Relaxed structures from a DFT study of Ni(CO)4 adsorbed on Al/Ni-terminated NiAl(110) precovered with 4.3 CO per nm²

They can include metastable forms and reference structures, such as a clean host or a free molecule. Learned potentials proposed many of the starting structures, and made any amorphous part.

A slab (Al32C8Ni33O8), relaxed in rev-vdW-DF2 with the first 32 atoms held:
81
Lattice="9.9787 0 0 -3.3262 9.408 0 0 0 27.5" pbc="T T F"
Ni 0 0 6
Al 2.495 0 6
Ni 4.989 0 6
Al 7.484 0 6
Al -0.832 2.352 6
Ni 1.663 2.352 6
Al 4.158 2.352 6
Ni 6.652 2.352 6
Ni -1.663 4.704 6
Al 0.832 4.704 6
Ni 3.326 4.704 6
Al 5.821 4.704 6
Al -2.495 7.056 6
Ni 0 7.056 6
Al 2.495 7.056 6
Ni 4.989 7.056 6
Al 0.832 1.176 8.037
Ni 3.326 1.176 8.037
Al 5.821 1.176 8.037
Ni 8.316 1.176 8.037
Ni 0 3.528 8.037
Al 2.495 3.528 8.037
Ni 4.989 3.528 8.037
Al 7.484 3.528 8.037
Al -0.832 5.88 8.037
Ni 1.663 5.88 8.037
Al 4.158 5.88 8.037
Ni 6.653 5.88 8.037
Ni -1.663 8.232 8.037
Al 0.832 8.232 8.037
Ni 3.326 8.232 8.037
Al 5.821 8.232 8.037
Al 4.143 2.336 10.044
Ni 6.663 2.32 10.033
Al 0.831 4.682 10.036
Ni 3.352 4.718 9.988
Al 5.85 4.719 10.044
Al 7.465 7.025 10.045
Ni 0.03 7.085 10.041
Ni 6.626 9.393 10.039
Al 2.482 0.029 10.057
Al -0.824 2.337 10.093
Ni 1.66 2.352 10.145
Ni -1.647 4.695 10.092
Al 2.525 7.098 10.056
Ni 4.983 7.072 10.148
Ni 1.624 9.405 10.099
Al 4.15 9.398 10.115
Ni 5.018 3.516 11.915
Ni 1.702 5.888 11.885
Ni -1.705 8.21 11.913
Al 7.486 3.479 12.036
Al 0.794 1.125 12.098
Al 5.799 1.186 12.068
Al 2.565 3.597 12.078
Al 4.188 5.803 12.123
Al -0.783 5.919 12.052
Ni 3.288 1.224 12.192
Ni 8.277 1.161 12.242
Ni 0.073 3.578 12.186
Ni 6.732 5.809 12.205
Ni 3.325 8.129 12.241
Al 0.723 8.245 12.181
Al 5.846 8.214 12.172
C 2.376 7.94 13.768
C 0.214 3.75 13.938
C 6.897 5.456 13.924
C 3.198 1.275 13.955
C 8.142 1.447 13.976
O 1.192 8.002 14.137
Ni 3.972 7.586 14.824
O 3.157 1.311 15.109
O 8.067 1.647 15.115
O 0.322 3.892 15.081
O 7.005 5.21 15.053
C 5.735 8.034 15.08
C 3.747 5.825 15.264
O 6.744 8.355 15.527
O 3.557 4.787 15.71
C 3.27 8.599 16.154
O 2.781 9.203 16.993

A slab (Al32C8Ni33O8), relaxed in rev-vdW-DF2 with the first 32 atoms held:
81
Lattice="9.9787 0 0 -3.3262 9.408 0 0 0 27.5" pbc="T T F"
Ni 0 0 6
Al 2.495 0 6
Ni 4.989 0 6
Al 7.484 0 6
Al -0.832 2.352 6
Ni 1.663 2.352 6
Al 4.158 2.352 6
Ni 6.652 2.352 6
Ni -1.663 4.704 6
Al 0.832 4.704 6
Ni 3.326 4.704 6
Al 5.821 4.704 6
Al -2.495 7.056 6
Ni 0 7.056 6
Al 2.495 7.056 6
Ni 4.989 7.056 6
Al 0.832 1.176 8.037
Ni 3.326 1.176 8.037
Al 5.821 1.176 8.037
Ni 8.316 1.176 8.037
Ni 0 3.528 8.037
Al 2.495 3.528 8.037
Ni 4.989 3.528 8.037
Al 7.484 3.528 8.037
Al -0.832 5.88 8.037
Ni 1.663 5.88 8.037
Al 4.158 5.88 8.037
Ni 6.653 5.88 8.037
Ni -1.663 8.232 8.037
Al 0.832 8.232 8.037
Ni 3.326 8.232 8.037
Al 5.821 8.232 8.037
Ni 4.991 0.002 10.011
Ni 1.663 2.35 10.012
Ni -1.662 4.702 10.011
Ni 4.991 7.057 10.005
Ni 0.002 -0.001 10.132
Al 7.501 0.025 10.061
Al 9.134 2.328 10.066
Al 4.173 2.375 10.066
Ni 6.654 2.353 10.131
Al 0.849 4.724 10.066
Ni 3.327 4.704 10.133
Al 5.806 4.68 10.061
Al 2.479 7.034 10.061
Al -2.476 7.077 10.06
Ni 0.001 7.055 10.131
Al -0.847 9.386 10.065
Ni 3.324 1.177 11.94
Ni 0.005 3.521 11.943
Ni 6.66 5.876 11.93
Ni 3.325 8.237 11.929
Al 5.784 1.137 12.111
Al 0.867 1.216 12.121
Al 2.463 3.483 12.117
Al 7.524 3.568 12.113
Al -0.851 5.824 12.109
Al 4.198 5.931 12.097
Al 5.789 8.182 12.101
Al 0.86 8.283 12.107
Ni 8.315 1.171 12.222
Ni 4.992 3.533 12.22
Ni 1.672 5.886 12.218
Ni -1.66 8.222 12.215
C 8.261 1.078 13.982
C 5.033 3.648 13.979
C 1.773 6.008 13.975
C -1.722 8.088 13.971
O 8.224 1.005 15.136
O 5.058 3.735 15.132
O 1.852 6.097 15.126
O -1.768 7.989 15.123
O 4.028 0.738 15.503
O -0.075 3.716 15.535
C 3.144 1.227 16.05
C 0.673 3.027 16.07
Ni 1.781 1.942 16.997
C 0.775 0.573 17.64
O -3.188 9.117 18.037
C 2.499 2.896 18.362
O 2.96 3.499 19.219

A slab (Al32C8Ni33O8), relaxed in rev-vdW-DF2 with the first 32 atoms held:
81
Lattice="9.9787 0 0 -3.3262 9.408 0 0 0 27.5" pbc="T T F"
Ni 0 0 6
Al 2.495 0 6
Ni 4.989 0 6
Al 7.484 0 6
Al -0.832 2.352 6
Ni 1.663 2.352 6
Al 4.158 2.352 6
Ni 6.652 2.352 6
Ni -1.663 4.704 6
Al 0.832 4.704 6
Ni 3.326 4.704 6
Al 5.821 4.704 6
Al -2.495 7.056 6
Ni 0 7.056 6
Al 2.495 7.056 6
Ni 4.989 7.056 6
Al 0.832 1.176 8.037
Ni 3.326 1.176 8.037
Al 5.821 1.176 8.037
Ni 8.316 1.176 8.037
Ni 0 3.528 8.037
Al 2.495 3.528 8.037
Ni 4.989 3.528 8.037
Al 7.484 3.528 8.037
Al -0.832 5.88 8.037
Ni 1.663 5.88 8.037
Al 4.158 5.88 8.037
Ni 6.653 5.88 8.037
Ni -1.663 8.232 8.037
Al 0.832 8.232 8.037
Ni 3.326 8.232 8.037
Al 5.821 8.232 8.037
Ni 4.994 0.029 10.038
Al 7.507 0.027 10.045
Al 9.142 2.32 10.045
Ni 1.697 2.353 10.033
Al 0.841 4.723 10.045
Ni 8.311 4.675 9.988
Ni 4.972 7.017 10.041
Al -2.474 7.063 10.036
Al 4.165 2.362 10.115
Ni 6.636 2.351 10.149
Ni 3.317 4.742 10.098
Al 5.792 4.66 10.057
Ni 0 7.06 10.145
Al 2.463 7.058 10.057
Ni -3.313 9.395 10.091
Al -0.815 9.405 10.093
Ni 0.021 3.505 11.915
Ni 6.659 5.841 11.886
Ni 3.332 8.277 11.913
Al 0.875 1.19 12.037
Al 2.478 3.546 12.067
Al 7.567 3.525 12.123
Al -0.873 5.791 12.078
Al 5.801 8.173 12.052
Al 0.867 8.285 12.098
Ni 8.406 1.123 12.205
Ni 3.324 1.219 12.242
Al 5.844 1.157 12.172
Ni 5.087 3.562 12.242
Ni 1.606 5.9 12.193
Al 4.111 5.977 12.183
Ni -1.685 8.146 12.187
C 4.948 4.517 13.771
C 8.784 1.071 13.926
C -1.795 7.953 13.939
C 2.999 1.258 13.974
C 1.527 5.966 13.955
O 4.496 5.614 14.138
Ni 5.806 3.128 14.828
O 9.045 1.04 15.056
O 2.779 1.267 15.112
C 5.959 1.315 15.08
O 1.481 5.991 15.109
O -1.889 7.802 15.082
C 7.399 3.912 15.27
O 5.984 0.254 15.523
O 8.322 4.424 15.716
C 4.619 3.458 16.158
O 3.888 3.721 16.996

A slab (Al32C8Ni33O8), relaxed in rev-vdW-DF2 with the first 32 atoms held:
81
Lattice="9.9787 0 0 -3.3262 9.408 0 0 0 27.5" pbc="T T F"
Ni 0 0 6
Al 2.495 0 6
Ni 4.989 0 6
Al 7.484 0 6
Al -0.832 2.352 6
Ni 1.663 2.352 6
Al 4.158 2.352 6
Ni 6.652 2.352 6
Ni -1.663 4.704 6
Al 0.832 4.704 6
Ni 3.326 4.704 6
Al 5.821 4.704 6
Al -2.495 7.056 6
Ni 0 7.056 6
Al 2.495 7.056 6
Ni 4.989 7.056 6
Al 0.832 1.176 8.037
Ni 3.326 1.176 8.037
Al 5.821 1.176 8.037
Ni 8.316 1.176 8.037
Ni 0 3.528 8.037
Al 2.495 3.528 8.037
Ni 4.989 3.528 8.037
Al 7.484 3.528 8.037
Al -0.832 5.88 8.037
Ni 1.663 5.88 8.037
Al 4.158 5.88 8.037
Ni 6.653 5.88 8.037
Ni -1.663 8.232 8.037
Al 0.832 8.232 8.037
Ni 3.326 8.232 8.037
Al 5.821 8.232 8.037
Ni 4.99 -0.001 10.008
Ni 1.663 2.352 10.011
Ni -1.663 4.704 10.011
Ni 4.989 7.056 10.008
Al 7.5 0.022 10.063
Al 9.131 2.329 10.063
Al 4.174 2.375 10.063
Ni 6.652 2.35 10.132
Al 0.848 4.727 10.063
Ni 3.327 4.705 10.132
Al 5.805 4.68 10.063
Al 2.479 7.033 10.063
Al -2.478 7.079 10.063
Ni 0.002 7.057 10.131
Al -0.848 9.385 10.063
Ni 6.651 9.407 10.132
Ni 3.324 1.177 11.933
Ni 0.001 3.527 11.937
Ni 6.655 5.878 11.933
Ni 3.327 8.232 11.934
Al 5.784 1.129 12.108
Al 0.862 1.222 12.11
Al 2.462 3.484 12.11
Al 7.519 3.571 12.11
Al -0.861 5.833 12.11
Al 4.195 5.926 12.108
Al 5.79 8.181 12.108
Al 0.863 8.282 12.108
Ni 8.316 1.175 12.22
Ni 4.99 3.528 12.222
Ni 1.664 5.88 12.22
Ni -1.663 8.232 12.222
C 8.268 1.108 13.98
C 4.994 3.529 13.986
C 1.71 5.947 13.981
C -1.663 8.23 13.986
O 8.234 1.059 15.136
O 4.997 3.53 15.142
O 1.744 5.995 15.137
O -1.664 8.228 15.142
O 1.985 2.127 15.5
O 8.05 4.899 15.501
C 1.228 2.66 16.181
C -1.174 4.362 16.182
Ni 0.025 3.507 17.223
C 9.136 2.285 18.249
C 0.886 4.723 18.261
O 8.582 1.505 18.877
O 1.435 5.5 18.897

A slab (Al32C8Ni33O8), relaxed in rev-vdW-DF2 with the first 32 atoms held:
81
Lattice="9.9787 0 0 -3.3262 9.408 0 0 0 27.5" pbc="T T F"
Ni 0 0 6
Al 2.495 0 6
Ni 4.989 0 6
Al 7.484 0 6
Al -0.832 2.352 6
Ni 1.663 2.352 6
Al 4.158 2.352 6
Ni 6.652 2.352 6
Ni -1.663 4.704 6
Al 0.832 4.704 6
Ni 3.326 4.704 6
Al 5.821 4.704 6
Al -2.495 7.056 6
Ni 0 7.056 6
Al 2.495 7.056 6
Ni 4.989 7.056 6
Al 0.832 1.176 8.037
Ni 3.326 1.176 8.037
Al 5.821 1.176 8.037
Ni 8.316 1.176 8.037
Ni 0 3.528 8.037
Al 2.495 3.528 8.037
Ni 4.989 3.528 8.037
Al 7.484 3.528 8.037
Al -0.832 5.88 8.037
Ni 1.663 5.88 8.037
Al 4.158 5.88 8.037
Ni 6.653 5.88 8.037
Ni -1.663 8.232 8.037
Al 0.832 8.232 8.037
Ni 3.326 8.232 8.037
Al 5.821 8.232 8.037
Al 9.124 2.326 10.03
Ni 1.673 2.351 10.039
Ni -1.658 4.702 9.966
Al 0.85 4.74 10.032
Ni 1.666 9.405 10.008
Al 2.491 0.014 10.073
Al 7.489 0.011 10.086
Al 4.147 2.35 10.074
Ni 6.628 2.359 10.105
Ni 3.36 4.722 10.098
Al 5.818 4.73 10.103
Al 2.484 7.046 10.087
Ni -0.018 7.079 10.106
Ni 4.991 7.053 10.072
Al 7.457 7.052 10.104
Ni 6.642 9.371 10.107
Ni -0.027 3.552 11.884
Al 7.483 3.623 12.024
Al -0.924 5.854 12.029
Ni 3.319 8.234 12.018
Al 5.791 1.114 12.083
Al 0.781 1.226 12.061
Ni 4.989 3.48 12.135
Al 2.433 3.57 12.066
Ni -1.628 8.258 12.135
Al 0.872 8.289 12.083
Ni 3.247 1.239 12.209
Ni 8.265 1.308 12.211
Ni 1.513 5.897 12.218
Al 4.069 5.892 12.165
Al 5.773 8.306 12.171
Ni 6.595 5.92 12.307
C 8.235 1.726 13.929
C 5.226 3.294 13.878
C 1.109 5.862 13.939
C -1.417 8.141 13.887
C 3.013 1.421 13.957
C 6.77 5.805 14.138
Ni 5.093 6.965 14.11
O 8.23 2.04 15.042
O 5.376 3.136 15.013
O -1.248 8.082 15.028
O 2.87 1.536 15.097
O 7.32 5.428 15.099
O 0.813 5.814 15.055
C 4.058 5.947 15.163
C 5.65 8.272 15.205
O 3.482 5.341 15.949
O 5.987 9.008 16.019

A slab (Al32C8Ni33O8), relaxed in rev-vdW-DF2 with the first 32 atoms held:
81
Lattice="9.9787 0 0 -3.3262 9.408 0 0 0 27.5" pbc="T T F"
Ni 0 0 6
Al 2.495 0 6
Ni 4.989 0 6
Al 7.484 0 6
Al -0.832 2.352 6
Ni 1.663 2.352 6
Al 4.158 2.352 6
Ni 6.652 2.352 6
Ni -1.663 4.704 6
Al 0.832 4.704 6
Ni 3.326 4.704 6
Al 5.821 4.704 6
Al -2.495 7.056 6
Ni 0 7.056 6
Al 2.495 7.056 6
Ni 4.989 7.056 6
Al 0.832 1.176 8.037
Ni 3.326 1.176 8.037
Al 5.821 1.176 8.037
Ni 8.316 1.176 8.037
Ni 0 3.528 8.037
Al 2.495 3.528 8.037
Ni 4.989 3.528 8.037
Al 7.484 3.528 8.037
Al -0.832 5.88 8.037
Ni 1.663 5.88 8.037
Al 4.158 5.88 8.037
Ni 6.653 5.88 8.037
Ni -1.663 8.232 8.037
Al 0.832 8.232 8.037
Ni 3.326 8.232 8.037
Al 5.821 8.232 8.037
Ni 4.99 -0.001 10.008
Ni 1.664 2.352 10.011
Ni -1.663 4.704 10.011
Ni 4.989 7.056 10.008
Al 7.5 0.022 10.063
Al 9.131 2.329 10.063
Al 4.174 2.376 10.063
Ni 6.652 2.35 10.132
Al 0.848 4.727 10.063
Ni 3.327 4.706 10.131
Al 5.805 4.68 10.063
Al 2.479 7.033 10.063
Al -2.478 7.079 10.063
Ni 0.001 7.057 10.132
Al -0.848 9.385 10.063
Ni 6.651 9.407 10.131
Ni 3.324 1.178 11.932
Ni 0.001 3.528 11.937
Ni 6.655 5.878 11.933
Ni 3.326 8.232 11.934
Al 5.784 1.129 12.108
Al 0.862 1.223 12.108
Al 2.462 3.484 12.11
Al 7.519 3.571 12.109
Al -0.861 5.834 12.11
Al 4.195 5.926 12.108
Al 5.79 8.181 12.108
Al 0.863 8.282 12.108
Ni 8.316 1.175 12.22
Ni 4.991 3.528 12.221
Ni 1.663 5.88 12.221
Ni -1.663 8.233 12.222
C 8.269 1.107 13.98
C 5.002 3.531 13.986
C 1.711 5.948 13.981
C -1.665 8.241 13.986
O 8.235 1.058 15.136
O 5.01 3.534 15.142
O 1.746 5.997 15.137
O -1.667 8.248 15.142
O 1.998 2.168 15.483
O 8.058 4.928 15.501
C 1.234 2.686 16.167
C -1.172 4.38 16.18
Ni 0.02 3.51 17.216
C 9.13 2.262 18.209
C 0.872 4.705 18.284
O 8.578 1.463 18.815
O 1.419 5.467 18.941

A slab (Al32C4Ni32O4), relaxed in rev-vdW-DF2 with the first 32 atoms held:
72
Lattice="9.9787 0 0 -3.3262 9.408 0 0 0 27.5" pbc="T T F"
Ni 0 0 6
Al 2.495 0 6
Ni 4.989 0 6
Al 7.484 0 6
Al -0.832 2.352 6
Ni 1.663 2.352 6
Al 4.158 2.352 6
Ni 6.652 2.352 6
Ni -1.663 4.704 6
Al 0.832 4.704 6
Ni 3.326 4.704 6
Al 5.821 4.704 6
Al -2.495 7.056 6
Ni 0 7.056 6
Al 2.495 7.056 6
Ni 4.989 7.056 6
Al 0.832 1.176 8.037
Ni 3.326 1.176 8.037
Al 5.821 1.176 8.037
Ni 8.316 1.176 8.037
Ni 0 3.528 8.037
Al 2.495 3.528 8.037
Ni 4.989 3.528 8.037
Al 7.484 3.528 8.037
Al -0.832 5.88 8.037
Ni 1.663 5.88 8.037
Al 4.158 5.88 8.037
Ni 6.653 5.88 8.037
Ni -1.663 8.232 8.037
Al 0.832 8.232 8.037
Ni 3.326 8.232 8.037
Al 5.821 8.232 8.037
Ni 9.956 0.002 10.046
Ni 6.654 2.334 10.049
Ni 3.343 4.713 10.012
Ni -0.003 7.082 10.013
Al 2.496 7.064 10.019
Al 2.494 0.032 10.072
Ni 4.965 0.003 10.057
Al 7.482 0.003 10.071
Al 4.135 2.337 10.064
Ni 1.649 2.363 10.126
Al 9.141 2.353 10.105
Ni -1.655 4.701 10.125
Al 0.823 4.7 10.066
Al 5.843 4.718 10.07
Ni 4.996 7.039 10.061
Al 7.47 7.037 10.063
Ni 4.988 3.528 11.935
Ni -1.676 8.242 11.936
Ni 1.691 5.935 11.951
Ni 3.289 8.193 11.952
Al 0.791 1.144 12.095
Al 5.78 1.168 12.091
Al 7.45 3.492 12.093
Al 2.531 3.606 12.096
Al -0.785 5.952 12.093
Al 5.813 8.207 12.091
Ni 8.262 1.123 12.233
Ni 3.271 1.212 12.235
Ni 0.02 3.578 12.2
Al 4.133 5.881 12.152
Ni 6.685 5.855 12.231
Al 0.828 8.22 12.153
C 8.18 1.032 13.995
C 3.21 1.237 13.998
C 0.054 3.671 13.964
C 6.72 5.825 13.996
O 8.122 0.965 15.147
O 0.08 3.74 15.117
O 3.173 1.252 15.153
O 6.74 5.81 15.151
